Relaxed point defects in PbBi2Te4 (R-3m)

Each is one defect in a periodic cell, named by the atoms that it adds and removes. Nearby atoms may have rearranged, and its site needn't be the most stable one. Unless it was free, the lattice is the bulk crystal's, which may come from another functional.

One Te vacancy (Bi14Pb7Te27, charge +2), relaxed in r2SCAN+rVV10:
48
Lattice="-11.1121 -3.8493 0 -8.8897 7.6987 0 -2.2224 -1.2831 -14.1612" pbc="T T T"
Pb -8.924 2.541 -14.146
Pb -11.107 6.411 -14.127
Te -11.101 -3.852 -12.208
Te -17.743 0.014 -12.18
Te -13.346 0 -12.177
Te -8.891 0.008 -12.19
Te -4.434 0.002 -12.2
Te -15.562 3.838 -12.172
Te -11.099 3.85 -12.195
Bi -13.304 -2.296 -10.359
Bi -13.524 5.022 -10.379
Bi -8.646 4.986 -10.375
Bi -8.954 -2.547 -10.189
Bi -6.612 1.194 -10.188
Bi -11.037 1.348 -10.179
Bi -15.538 1.3 -10.081
Te -8.805 2.592 -8.554
Te -15.514 -1.278 -8.529
Te -6.661 -1.322 -8.549
Te -11.116 -1.211 -8.547
Te -17.781 2.582 -8.534
Te -13.289 2.616 -8.536
Te -11.185 -3.891 -5.639
Te -13.371 -0.002 -5.588
Te -8.929 -0.019 -5.588
Te -4.449 -0.047 -5.617
Te -15.572 3.823 -5.607
Te -11.151 3.84 -5.617
Te -6.692 3.842 -5.593
Bi -8.905 -2.608 -3.99
Bi -13.372 -2.548 -3.969
Bi -6.684 1.281 -3.973
Bi -8.943 5.12 -3.969
Bi -15.596 1.286 -3.946
Bi -11.142 1.272 -3.934
Bi -13.346 5.124 -3.94
Te -11.105 -1.293 -1.919
Te -6.661 -1.279 -1.922
Te -17.809 2.561 -1.919
Te -13.331 2.559 -1.875
Te -8.882 2.555 -1.911
Te -4.461 2.577 -1.915
Te -11.12 6.434 -1.917
Pb -13.279 -0.079 -0.109
Pb -15.64 3.847 -0.113
Pb -11.075 3.929 -0.13
Pb -8.846 -0.027 -0.007
Pb -4.466 0.051 -0.001

One Te vacancy (Bi14Pb7Te27, charge -2), loosely relaxed in r2SCAN+rVV10:
48
Lattice="-11.1121 -3.8493 0 -8.8897 7.6987 0 -2.2224 -1.2831 -14.1612" pbc="T T T"
Pb -13.357 -5.093 -14.151
Pb -6.747 -1.367 -14.13
Pb -15.579 -1.336 -14.14
Pb -17.712 2.543 -14.078
Pb -13.4 2.547 -14.139
Pb -8.925 2.631 -14.124
Te -17.754 -0.035 -12.353
Te -11.125 -3.861 -12.301
Te -13.351 0.023 -12.312
Te -8.942 0.007 -12.304
Te -4.504 0.001 -12.333
Te -15.543 3.836 -12.252
Te -11.315 4.119 -11.968
Bi -13.396 -2.868 -10.343
Bi -8.792 -2.534 -10.182
Bi -15.472 1.239 -10.172
Bi -6.714 1.174 -10.193
Bi -11.216 1.18 -10.09
Bi -8.848 5.061 -10.132
Bi -11.76 5.707 -9.42
Te -15.54 -1.385 -8.657
Te -11.145 -1.416 -8.6
Te -6.642 -1.276 -8.601
Te -17.719 2.608 -8.569
Te -13.355 2.44 -8.521
Te -8.899 2.53 -8.534
Te -11.241 -3.873 -5.674
Te -8.939 -0.01 -5.687
Te -4.498 -0.013 -5.673
Te -11.176 3.927 -5.705
Te -13.425 -0.037 -5.612
Te -15.567 3.837 -5.629
Te -6.729 3.858 -5.627
Bi -13.413 -2.58 -3.976
Bi -8.949 -2.558 -4.007
Bi -11.145 1.282 -4.011
Bi -6.745 1.285 -3.967
Bi -13.362 5.134 -3.963
Bi -15.629 1.287 -3.933
Bi -8.952 5.147 -3.945
Te -11.131 -1.245 -2.069
Te -6.724 -1.281 -2.013
Te -17.833 2.604 -1.991
Te -13.312 2.617 -1.987
Te -8.925 2.559 -2.001
Te -11.147 6.427 -1.959
Te -4.589 2.61 -1.914
Pb -8.923 -0.03 -0.001

One Te vacancy (Bi14Pb7Te27, charge -1, atomic moments summing to 0.7 μB), relaxed in r2SCAN+rVV10:
48
Lattice="-11.1121 -3.8493 0 -8.8897 7.6987 0 -2.2224 -1.2831 -14.1612" pbc="T T T"
Pb -15.628 -1.242 -14.152
Pb -11.141 -1.307 -14.139
Pb -6.652 -1.301 -14.149
Pb -13.35 2.445 -14.094
Pb -17.755 2.6 -14.057
Te -4.393 0.027 -12.253
Te -11.071 3.866 -12.285
Te -11.127 -3.848 -12.221
Te -17.831 0.017 -12.225
Te -13.368 -0.034 -12.216
Te -8.87 0.004 -12.247
Te -15.504 3.908 -12.214
Bi -8.849 -2.585 -10.203
Bi -11.117 1.243 -10.231
Bi -15.569 1.314 -10.242
Bi -6.629 1.265 -10.243
Bi -13.022 5.248 -10.201
Bi -13.365 -2.774 -10.056
Bi -9.142 5.13 -10.121
Te -11.105 -1.284 -8.593
Te -6.53 -1.276 -8.625
Te -15.527 -1.241 -8.61
Te -17.831 2.553 -8.618
Te -13.284 2.643 -8.634
Te -8.875 2.561 -8.605
Te -11.171 -3.882 -5.646
Te -13.369 -0.018 -5.599
Te -8.914 -0.023 -5.617
Te -4.442 -0.023 -5.622
Te -15.585 3.844 -5.602
Te -6.704 3.834 -5.6
Te -11.136 3.889 -5.637
Bi -15.591 1.273 -3.955
Bi -11.145 1.287 -3.957
Bi -13.351 -2.605 -3.933
Bi -8.912 -2.57 -3.934
Bi -6.705 1.269 -3.938
Bi -13.339 5.136 -3.942
Bi -8.915 5.149 -3.931
Te -4.455 2.566 -1.963
Te -6.675 -1.28 -1.93
Te -11.122 -1.234 -1.944
Te -17.764 2.586 -1.94
Te -13.326 2.594 -1.932
Te -8.9 2.565 -1.947
Te -11.106 6.42 -1.933
Pb -11.082 -3.829 -0.007
Pb -6.641 3.828 -0.04

One Te vacancy (Bi14Pb7Te27, charge -3, atomic moments summing to 0.6 μB), loosely relaxed in r2SCAN+rVV10:
48
Lattice="-11.1121 -3.8493 0 -8.8897 7.6987 0 -2.2224 -1.2831 -14.1612" pbc="T T T"
Pb -11.132 -1.353 -14.085
Pb -15.571 -1.248 -14.09
Pb -17.744 2.538 -14.133
Pb -13.218 2.547 -14.084
Pb -11.085 6.389 -14.114
Te -11.089 -3.869 -12.28
Te -17.769 -0.023 -12.3
Te -13.317 0.033 -12.32
Te -8.846 -0.007 -12.31
Te -4.417 -0.024 -12.296
Te -15.539 3.823 -12.312
Te -11.024 3.854 -12.289
Bi -13.219 -2.772 -10.161
Bi -8.775 -2.689 -10.194
Bi -15.571 1.284 -10.23
Bi -10.972 1.275 -10.205
Bi -6.686 1.325 -10.183
Bi -13.08 5.162 -10.146
Te -17.76 2.535 -8.651
Bi -10.528 6.101 -8.701
Te -15.508 -1.283 -8.612
Te -11.021 -1.318 -8.61
Te -6.524 -1.287 -8.627
Te -13.258 2.552 -8.63
Te -8.848 2.598 -8.629
Te -11.143 -3.884 -5.663
Te -8.886 -0.052 -5.67
Te -4.412 -0.055 -5.677
Te -15.55 3.811 -5.664
Te -11.135 3.835 -5.662
Te -6.671 3.821 -5.666
Te -13.352 -0.038 -5.636
Bi -13.336 -2.604 -3.96
Bi -8.899 -2.562 -3.973
Bi -11.102 1.241 -3.988
Bi -15.549 1.305 -3.958
Bi -6.651 1.266 -3.995
Bi -13.348 5.106 -3.956
Bi -8.883 5.091 -3.983
Te -11.079 -1.295 -2.032
Te -6.669 -1.297 -2.008
Te -8.864 2.548 -2.037
Te -4.429 2.536 -2.006
Te -17.77 2.555 -2.01
Te -13.315 2.562 -2.003
Te -11.086 6.413 -2.007
Pb -4.401 -0.026 -0.019
Pb -6.631 3.834 -0.016

One Bi vacancy (Bi13Pb7Te28, charge -3), relaxed in r2SCAN+rVV10:
48
Lattice="-11.1121 -3.8493 0 -8.8897 7.6987 0 -2.2224 -1.2831 -14.1612" pbc="T T T"
Pb -15.604 -1.351 -14.067
Pb -6.659 -1.301 -14.102
Pb -17.683 2.576 -14.053
Pb -13.328 2.577 -14.115
Pb -8.943 2.643 -14.07
Pb -11.12 6.411 -14.098
Te -11.115 -3.839 -12.275
Te -17.784 0.016 -12.269
Te -13.33 0.007 -12.277
Te -8.883 -0.004 -12.278
Te -4.451 -0.005 -12.26
Te -11.123 3.865 -12.255
Te -15.506 3.867 -12.244
Bi -13.301 -2.688 -10.168
Bi -8.754 -2.487 -10.186
Bi -6.658 1.192 -10.194
Bi -15.44 1.319 -10.17
Bi -11.2 1.352 -10.175
Bi -8.939 5.204 -10.177
Te -15.536 -1.311 -8.593
Te -11.061 -1.263 -8.614
Te -6.587 -1.263 -8.617
Te -17.711 2.607 -8.593
Te -8.895 2.618 -8.6
Te -13.322 2.651 -8.63
Te -11.131 6.393 -8.612
Te -11.135 -3.87 -5.62
Te -13.359 -0.025 -5.62
Te -8.925 -0.032 -5.608
Te -4.479 -0.032 -5.609
Te -15.583 3.826 -5.604
Te -11.146 3.827 -5.613
Te -6.699 3.821 -5.6
Bi -13.388 -2.553 -3.938
Bi -8.927 -2.584 -3.923
Bi -15.569 1.272 -3.925
Bi -11.119 1.272 -3.936
Bi -6.691 1.261 -3.929
Bi -13.344 5.094 -3.917
Bi -8.901 5.158 -3.933
Te -11.125 -1.284 -1.954
Te -6.672 -1.282 -1.961
Te -4.443 2.55 -1.978
Te -17.786 2.574 -1.963
Te -13.342 2.569 -1.972
Te -8.895 2.562 -1.96
Te -11.114 6.416 -1.964
Pb -8.893 0.003 -0.01

One Pb vacancy (Bi14Pb6Te28, charge -2), relaxed in r2SCAN+rVV10:
48
Lattice="-11.1121 -3.8493 0 -8.8897 7.6987 0 -2.2224 -1.2831 -14.1612" pbc="T T T"
Te -11.166 -3.881 -12.258
Te -13.329 0.01 -12.252
Te -8.879 0.014 -12.271
Te -15.554 3.845 -12.259
Te -11.111 3.925 -12.259
Te -17.765 -0.002 -12.247
Te -4.394 -0.023 -12.238
Bi -8.989 -2.588 -10.336
Bi -6.543 1.214 -10.297
Bi -11.055 1.421 -10.326
Bi -13.281 -2.558 -10.233
Bi -15.529 1.3 -10.24
Bi -8.873 5.125 -10.247
Bi -13.336 5.16 -10.241
Te -15.517 -1.252 -8.578
Te -6.655 -1.275 -8.59
Te -11.073 -1.232 -8.61
Te -17.75 2.604 -8.595
Te -13.295 2.594 -8.588
Te -8.855 2.598 -8.599
Te -11.085 6.438 -8.57
Te -11.141 -3.872 -5.595
Te -13.364 -0.033 -5.568
Te -8.926 -0.028 -5.579
Te -4.471 -0.04 -5.572
Te -15.567 3.841 -5.574
Te -11.149 3.8 -5.555
Te -6.704 3.817 -5.586
Bi -13.353 -2.56 -3.921
Bi -8.888 -2.594 -3.927
Bi -6.693 1.266 -3.926
Bi -15.677 1.351 -3.872
Bi -8.942 5.123 -3.934
Bi -11.166 1.145 -3.84
Bi -13.234 5.153 -3.83
Te -11.112 -1.362 -1.908
Te -6.667 -1.278 -1.91
Te -17.828 2.591 -1.931
Te -13.343 2.553 -1.896
Te -8.893 2.557 -1.916
Te -4.456 2.571 -1.922
Te -11.055 6.447 -1.909
Pb -13.289 -0.054 -0.002
Pb -8.915 -0.054 -0.005
Pb -4.381 0.021 -0.003
Pb -15.622 3.828 -0.008
Pb -11.086 3.902 -0.002
Pb -6.711 3.902 -0.004

One interstitial Te atom (Bi14Pb7Te29, charge -2), loosely relaxed in r2SCAN+rVV10:
50
Lattice="-11.1121 -3.8493 0 -8.8897 7.6987 0 -2.2224 -1.2831 -14.1612" pbc="T T T"
Pb -13.328 2.51 -14.141
Pb -17.654 2.733 -14.054
Te -10.805 3.558 -12.727
Te -4.547 0.381 -12.637
Te -11.149 -3.829 -12.304
Te -13.373 -0.077 -12.344
Te -8.871 -0.067 -12.334
Te -17.902 0.108 -12.297
Te -15.394 3.928 -12.21
Te -12.409 5.573 -10.68
Bi -11.17 1.213 -10.389
Bi -6.734 1.354 -10.425
Bi -8.873 -2.626 -10.278
Bi -15.592 1.25 -10.347
Bi -13.521 -2.973 -10.175
Bi -9.335 5.179 -10.157
Te -11.179 -1.316 -8.782
Te -15.626 -1.322 -8.707
Te -17.754 2.52 -8.701
Te -8.98 2.584 -8.709
Te -6.982 -1.011 -8.541
Te -13.335 2.178 -8.528
Bi -13.208 5.217 -7.983
Te -10.522 6.792 -7.858
Te -13.274 -0.067 -5.683
Te -4.439 0.087 -5.66
Te -6.658 3.875 -5.69
Te -8.951 0.007 -5.618
Te -15.526 3.906 -5.649
Te -11.062 3.851 -5.576
Te -10.804 -3.776 -5.522
Bi -15.474 1.26 -4.052
Bi -13.222 -2.568 -3.98
Bi -6.687 1.342 -4.022
Bi -11.11 1.273 -3.941
Bi -13.288 5.18 -3.932
Bi -8.742 5.225 -3.896
Bi -8.765 -2.454 -3.833
Te -4.273 2.497 -2.197
Te -13.369 2.746 -2.106
Te -11.114 -1.243 -1.969
Te -17.64 2.594 -1.951
Te -8.847 2.567 -2.031
Te -11.037 6.394 -1.996
Te -6.575 -1.165 -1.939
Pb -6.464 3.704 -0.232
Pb -13.47 0.245 -0.136
Pb -19.943 3.803 -0.06
Pb -8.913 0 -0.029
Pb -4.359 -0.027 -0.015

One interstitial Te atom (Bi14Pb7Te29, charge -1, atomic moments summing to 0.6 μB), loosely relaxed in r2SCAN+rVV10:
50
Lattice="-11.1121 -3.8493 0 -8.8897 7.6987 0 -2.2224 -1.2831 -14.1612" pbc="T T T"
Pb -6.633 -1.265 -14.152
Pb -15.642 -1.203 -14.131
Pb -17.657 2.7 -14.089
Te -10.848 3.479 -12.854
Te -13.342 0.068 -12.351
Te -4.49 0.2 -12.376
Te -11.131 -3.829 -12.271
Te -8.897 0.011 -12.307
Te -17.898 0.097 -12.292
Te -15.418 3.936 -12.243
Te -12.186 5.012 -10.708
Bi -13.357 -2.386 -10.361
Bi -6.692 1.407 -10.405
Bi -8.793 -2.567 -10.33
Bi -15.603 1.34 -10.33
Bi -11.138 1.416 -10.284
Bi -9.202 5.319 -10.053
Te -11.073 -1.164 -8.769
Te -15.612 -1.218 -8.699
Te -6.885 -1.021 -8.576
Te -17.687 2.627 -8.628
Te -8.916 2.644 -8.631
Te -13.406 2.071 -8.389
Te -1.897 -0.659 -8.175
Bi -13.246 5.121 -7.999
Te -13.319 -0.106 -5.669
Te -6.689 3.842 -5.69
Te -10.896 -3.848 -5.63
Te -8.969 -0.022 -5.609
Te -4.459 -0.001 -5.612
Te -11.116 3.831 -5.588
Te -15.543 3.862 -5.62
Bi -13.23 -2.615 -4.026
Bi -15.517 1.239 -4.042
Bi -6.701 1.298 -4.023
Bi -8.842 -2.524 -3.866
Bi -11.124 1.223 -3.939
Bi -13.318 5.103 -3.872
Bi -8.788 5.19 -3.944
Te -4.267 2.456 -2.164
Te -11.114 -1.299 -1.958
Te -8.863 2.541 -2.036
Te -17.705 2.587 -1.974
Te -13.419 2.596 -2.049
Te -11.069 6.425 -1.993
Te -6.626 -1.206 -1.947
Pb -6.369 3.716 -0.301
Pb -11.141 3.879 -0.172
Pb -8.9 0.02 -0.046
Pb -19.948 3.804 -0.012

One interstitial Bi atom (Bi15Pb7Te28, charge +5), loosely relaxed in r2SCAN+rVV10:
50
Lattice="-11.1121 -3.8493 0 -8.8897 7.6987 0 -2.2224 -1.2831 -14.1612" pbc="T T T"
Pb -6.576 -1.371 -14.118
Pb -15.587 -1.281 -14.131
Te -11.197 -3.85 -12.292
Te -13.349 -0.029 -12.27
Te -4.4 0.013 -12.269
Te -11.228 3.779 -12.285
Te -17.824 -0.076 -12.248
Te -8.863 -0.013 -12.209
Te -15.594 3.852 -12.247
Bi -9.16 -2.769 -10.491
Bi -15.526 1.23 -10.399
Bi -9.052 5.009 -10.417
Bi -13.085 5.174 -10.432
Bi -10.916 1.105 -10.343
Bi -13.35 -2.554 -10.203
Bi -6.565 1.534 -10.246
Te -17.956 2.406 -8.729
Te -13.321 2.612 -8.653
Te -11.068 -1.319 -8.61
Te -15.49 -1.131 -8.577
Te -8.883 2.582 -8.635
Te -10.996 6.379 -8.62
Te -5.843 -0.656 -7.927
Bi -15.664 4.251 -7.929
Te -11.042 -3.833 -5.666
Te -13.354 -0.028 -5.67
Te -8.988 -0.01 -5.657
Te -6.739 3.77 -5.665
Te -11.137 3.866 -5.669
Te -4.498 0.012 -5.549
Te -15.653 3.744 -5.143
Bi -13.109 -2.488 -4.012
Bi -11.171 1.349 -4.047
Bi -8.879 5.158 -4.038
Bi -15.605 0.894 -3.884
Bi -6.88 1.308 -3.946
Bi -9.042 -2.389 -3.81
Bi -13.2 5.075 -3.838
Te -4.461 2.411 -1.979
Te -13.406 2.535 -2.011
Te -17.775 2.556 -1.968
Te -8.982 2.594 -1.97
Te -11.108 6.424 -1.959
Te -11.19 -1.251 -1.926
Te -6.675 -1.274 -1.921
Pb -6.621 3.774 -0.225
Pb -8.828 0.086 -0.056
Pb -11.267 3.776 -0.089
Pb -15.576 3.883 -0.118
Pb -8.911 7.61 -0.129

One interstitial Bi atom (Bi15Pb7Te28, charge +3), relaxed in r2SCAN+rVV10:
50
Lattice="-11.1121 -3.8493 0 -8.8897 7.6987 0 -2.2224 -1.2831 -14.1612" pbc="T T T"
Pb -11.144 -1.224 -14.079
Pb -22.15 2.533 -14.126
Te -17.794 0.011 -12.253
Te -4.405 0.051 -12.306
Te -15.607 3.825 -12.294
Te -11.039 3.79 -12.316
Te -11.126 -3.83 -12.212
Te -13.355 0.043 -12.217
Te -8.837 -0.019 -12.234
Bi -13.298 5.123 -10.654
Bi -8.978 -2.674 -10.254
Bi -13.341 -2.404 -10.278
Bi -10.934 1.2 -10.313
Bi -15.645 1.295 -10.25
Bi -6.594 1.404 -10.289
Bi -8.834 5.052 -10.24
Te -6.632 -1.271 -8.788
Te -13.254 2.591 -8.799
Te -11.094 6.473 -8.731
Te -11.077 -1.264 -8.574
Te -15.53 -1.224 -8.555
Te -8.835 2.555 -8.565
Te -17.799 2.55 -8.532
Bi -13.334 5.133 -7.086
Te -11.09 -3.829 -5.636
Te -13.359 -0.055 -5.617
Te -8.948 0.015 -5.606
Te -6.701 3.83 -5.597
Te -4.522 -0.022 -5.376
Te -15.576 3.793 -5.438
Te -11.15 3.841 -5.376
Bi -13.246 -2.573 -3.92
Bi -8.942 -2.483 -3.928
Bi -15.551 1.124 -3.893
Bi -11.185 1.165 -3.876
Bi -6.844 1.367 -3.855
Bi -8.801 5.241 -3.914
Bi -13.372 5.145 -3.516
Te -17.763 2.55 -1.955
Te -4.422 2.529 -1.953
Te -11.095 -1.294 -1.914
Te -6.736 -1.221 -1.852
Te -13.375 2.52 -1.863
Te -8.94 2.587 -1.93
Te -11.062 6.445 -1.876
Pb -6.632 3.79 -0.087
Pb -13.333 0.002 -0.005
Pb -4.421 -0.001 -0.009
Pb -15.63 3.886 -0.041
Pb -11.136 3.855 -0.001

One interstitial Pb atom (Bi14Pb8Te28, charge +4), loosely relaxed in r2SCAN+rVV10:
50
Lattice="-11.1121 -3.8493 0 -8.8897 7.6987 0 -2.2224 -1.2831 -14.1612" pbc="T T T"
Pb -6.554 -1.427 -14.112
Te -8.818 -0.023 -12.274
Te -11.168 3.824 -12.267
Te -11.106 -3.819 -12.217
Te -13.33 -0.047 -12.228
Te -4.42 0.022 -12.225
Te -17.805 0.086 -12.202
Te -15.548 3.783 -12.232
Bi -8.942 -2.558 -10.363
Bi -10.904 1.121 -10.411
Bi -6.61 1.543 -10.382
Bi -9.128 5.059 -10.388
Bi -13.282 5.241 -10.393
Bi -15.458 1.165 -10.338
Bi -13.295 -2.568 -10.183
Te -6.659 -1.153 -8.651
Te -17.856 2.544 -8.683
Te -13.148 2.529 -8.666
Te -8.872 2.6 -8.66
Te -15.524 -1.257 -8.566
Te -11.038 -1.265 -8.593
Te -11.116 6.407 -8.586
Pb -15.51 3.829 -7.631
Te -6.667 3.794 -5.655
Te -11.123 -3.843 -5.615
Te -13.348 -0.079 -5.615
Te -8.987 0.024 -5.632
Te -4.457 -0.011 -5.637
Te -11.124 3.881 -5.615
Te -15.66 3.823 -4.844
Bi -13.353 -2.628 -3.97
Bi -6.73 1.26 -3.993
Bi -11.185 1.363 -3.986
Bi -8.821 5.135 -3.987
Bi -9.212 -2.331 -3.794
Bi -15.556 0.905 -3.831
Bi -13.137 5.288 -3.833
Te -8.875 2.569 -1.953
Te -6.633 -1.23 -1.92
Te -4.46 2.423 -1.867
Te -17.79 2.573 -1.92
Te -13.375 2.571 -1.915
Te -11.002 6.4 -1.87
Te -11.244 -1.201 -1.839
Pb -8.86 0.006 -0.077
Pb -11.165 3.726 -0.062
Pb -6.681 3.849 -0.134
Pb -15.577 3.969 -0.105
Pb -11.044 -3.8 -0.002
Pb -13.433 0.092 -0.017

One interstitial Pb atom (Bi14Pb8Te28, charge +2), relaxed in r2SCAN+rVV10:
50
Lattice="-11.1121 -3.8493 0 -8.8897 7.6987 0 -2.2224 -1.2831 -14.1612" pbc="T T T"
Pb -11.134 -1.226 -14.099
Pb -22.164 2.55 -14.123
Te -17.79 0.01 -12.283
Te -4.417 0.038 -12.289
Te -15.606 3.826 -12.286
Te -11.052 3.805 -12.304
Te -11.117 -3.826 -12.234
Te -13.347 0.04 -12.243
Te -8.844 -0.02 -12.244
Bi -13.306 5.116 -10.606
Bi -8.959 -2.635 -10.262
Bi -13.322 -2.434 -10.289
Bi -10.974 1.216 -10.31
Bi -15.621 1.272 -10.269
Bi -6.624 1.394 -10.293
Bi -8.821 5.086 -10.254
Te -6.665 -1.24 -8.786
Te -13.272 2.535 -8.788
Te -11.05 6.487 -8.754
Te -11.083 -1.259 -8.576
Te -15.53 -1.245 -8.574
Te -17.772 2.563 -8.552
Te -8.85 2.576 -8.574
Pb -13.33 5.133 -7.085
Te -11.122 -3.848 -5.618
Te -13.362 -0.031 -5.601
Te -8.93 -0.006 -5.597
Te -6.697 3.827 -5.596
Te -4.504 0.033 -5.385
Te -15.614 3.783 -5.417
Te -11.112 3.805 -5.381
Bi -13.27 -2.549 -3.902
Bi -8.958 -2.519 -3.917
Bi -15.57 1.157 -3.882
Bi -11.155 1.173 -3.872
Bi -6.804 1.352 -3.859
Bi -8.819 5.202 -3.904
Bi -13.361 5.153 -3.562
Te -11.097 -1.292 -1.883
Te -6.726 -1.237 -1.865
Te -17.773 2.545 -1.93
Te -13.362 2.531 -1.878
Te -4.434 2.532 -1.93
Te -8.934 2.588 -1.919
Te -11.063 6.445 -1.881
Pb -6.642 3.794 -0.064
Pb -13.334 0.001 -0.006
Pb -4.429 -0.003 -0.006
Pb -15.617 3.869 -0.041
Pb -11.13 3.858 -0.004

One interstitial Pb atom (Bi14Pb8Te28, charge +3, atomic moments summing to 0.6 μB), loosely relaxed in r2SCAN+rVV10:
50
Lattice="-11.1121 -3.8493 0 -8.8897 7.6987 0 -2.2224 -1.2831 -14.1612" pbc="T T T"
Pb -6.555 -1.409 -14.118
Te -8.811 -0.035 -12.29
Te -17.819 0.085 -12.253
Te -11.152 3.82 -12.287
Te -11.11 -3.819 -12.231
Te -13.329 -0.046 -12.242
Te -4.415 0.032 -12.237
Te -15.551 3.786 -12.24
Bi -8.926 -2.561 -10.365
Bi -10.913 1.13 -10.397
Bi -6.614 1.539 -10.38
Bi -9.105 5.068 -10.373
Bi -13.287 5.231 -10.398
Bi -15.477 1.182 -10.338
Bi -13.297 -2.573 -10.192
Te -6.65 -1.094 -8.704
Te -17.884 2.514 -8.696
Te -13.127 2.508 -8.72
Te -15.523 -1.255 -8.571
Te -11.038 -1.271 -8.593
Te -8.869 2.595 -8.644
Te -11.128 6.408 -8.58
Pb -15.506 3.854 -7.635
Te -11.116 -3.839 -5.604
Te -13.373 -0.05 -5.607
Te -8.978 0.003 -5.614
Te -4.464 -0.022 -5.617
Te -6.663 3.801 -5.638
Te -11.135 3.872 -5.607
Te -15.634 3.809 -4.815
Bi -13.352 -2.608 -3.97
Bi -11.184 1.35 -3.976
Bi -6.731 1.257 -3.989
Bi -8.835 5.133 -3.986
Bi -9.174 -2.362 -3.774
Bi -15.571 0.931 -3.797
Bi -13.143 5.278 -3.809
Te -8.889 2.565 -1.971
Te -11.234 -1.202 -1.853
Te -6.651 -1.219 -1.914
Te -4.464 2.414 -1.867
Te -17.794 2.557 -1.908
Te -13.364 2.57 -1.915
Te -10.995 6.409 -1.885
Pb -8.864 0.019 -0.06
Pb -11.149 3.742 -0.055
Pb -6.696 3.845 -0.116
Pb -15.578 3.952 -0.097
Pb -11.05 -3.808 -0.003
Pb -13.425 0.081 -0.01

Bi in place of one Te atom (Bi15Pb7Te27, charge -1), loosely relaxed in r2SCAN+rVV10:
49
Lattice="-11.1121 -3.8493 0 -8.8897 7.6987 0 -2.2224 -1.2831 -14.1612" pbc="T T T"
Pb -11.129 -1.298 -14.155
Pb -6.641 -1.29 -14.155
Pb -15.575 -1.273 -14.135
Pb -13.343 2.549 -14.129
Pb -17.775 2.57 -14.128
Te -17.76 -0.027 -12.289
Te -13.322 0.041 -12.291
Te -8.881 -0.002 -12.262
Te -4.426 0 -12.257
Te -15.577 3.846 -12.289
Te -11.116 3.862 -12.261
Te -11.128 -3.853 -12.25
Bi -8.848 -2.575 -10.264
Bi -15.532 1.287 -10.282
Bi -11.102 1.276 -10.261
Bi -6.637 1.307 -10.262
Bi -13.308 -2.681 -10.093
Bi -13.228 5.188 -10.113
Bi -8.959 5.193 -10.103
Te -11.055 -1.262 -8.594
Te -6.646 -1.25 -8.591
Te -15.537 -1.242 -8.593
Te -17.73 2.593 -8.59
Te -13.312 2.572 -8.592
Te -8.864 2.571 -8.594
Bi -11.089 6.422 -8.27
Te -11.129 -3.864 -5.6
Te -13.371 -0.025 -5.612
Te -8.918 -0.023 -5.609
Te -4.49 -0.017 -5.606
Te -15.591 3.824 -5.609
Te -11.147 3.817 -5.608
Te -6.712 3.819 -5.606
Bi -13.364 -2.581 -3.943
Bi -8.901 -2.552 -3.927
Bi -15.581 1.272 -3.941
Bi -11.147 1.262 -3.947
Bi -6.712 1.285 -3.932
Bi -13.367 5.116 -3.947
Bi -8.912 5.126 -3.939
Te -11.111 -1.287 -1.971
Te -6.676 -1.287 -1.957
Te -17.796 2.558 -1.964
Te -13.35 2.568 -1.975
Te -8.903 2.56 -1.964
Te -4.45 2.559 -1.957
Te -11.122 6.429 -1.968
Pb -6.677 3.867 0.001
Pb -8.894 7.695 -0.009

Pb in place of one Te atom (Bi14Pb8Te27, charge -2), relaxed in r2SCAN+rVV10:
49
Lattice="-11.1121 -3.8493 0 -8.8897 7.6987 0 -2.2224 -1.2831 -14.1612" pbc="T T T"
Pb -15.59 -1.264 -14.113
Pb -11.14 -1.309 -14.134
Pb -6.618 -1.291 -14.146
Pb -13.345 2.541 -14.116
Pb -17.774 2.583 -14.102
Te -11.138 -3.857 -12.269
Te -17.772 -0.03 -12.3
Te -13.326 0.049 -12.309
Te -8.873 -0.003 -12.28
Te -4.419 0.005 -12.29
Te -15.572 3.849 -12.302
Te -11.121 3.854 -12.303
Bi -8.845 -2.576 -10.277
Bi -15.538 1.288 -10.289
Bi -11.104 1.28 -10.282
Bi -6.63 1.314 -10.28
Bi -13.169 5.229 -10.053
Bi -13.309 -2.756 -10.008
Bi -9.027 5.231 -10.024
Te -11.049 -1.253 -8.612
Te -15.54 -1.244 -8.604
Te -6.633 -1.245 -8.609
Te -17.736 2.589 -8.604
Te -13.311 2.576 -8.609
Te -8.862 2.57 -8.614
Pb -11.106 6.408 -8.033
Te -11.118 -3.863 -5.612
Te -13.368 -0.029 -5.631
Te -8.913 -0.025 -5.624
Te -4.487 -0.017 -5.633
Te -15.597 3.827 -5.624
Te -11.146 3.812 -5.63
Te -6.714 3.811 -5.618
Bi -11.148 1.263 -3.953
Bi -13.371 5.108 -3.952
Bi -13.36 -2.586 -3.947
Bi -8.9 -2.54 -3.919
Bi -15.573 1.27 -3.944
Bi -6.709 1.282 -3.936
Bi -8.906 5.118 -3.935
Te -11.111 -1.289 -1.974
Te -6.678 -1.285 -1.963
Te -17.789 2.555 -1.977
Te -13.358 2.569 -2.003
Te -8.91 2.563 -1.981
Te -4.443 2.555 -1.974
Te -11.124 6.427 -1.99
Pb -6.679 3.882 -0.001
Pb -8.895 7.694 -0.014
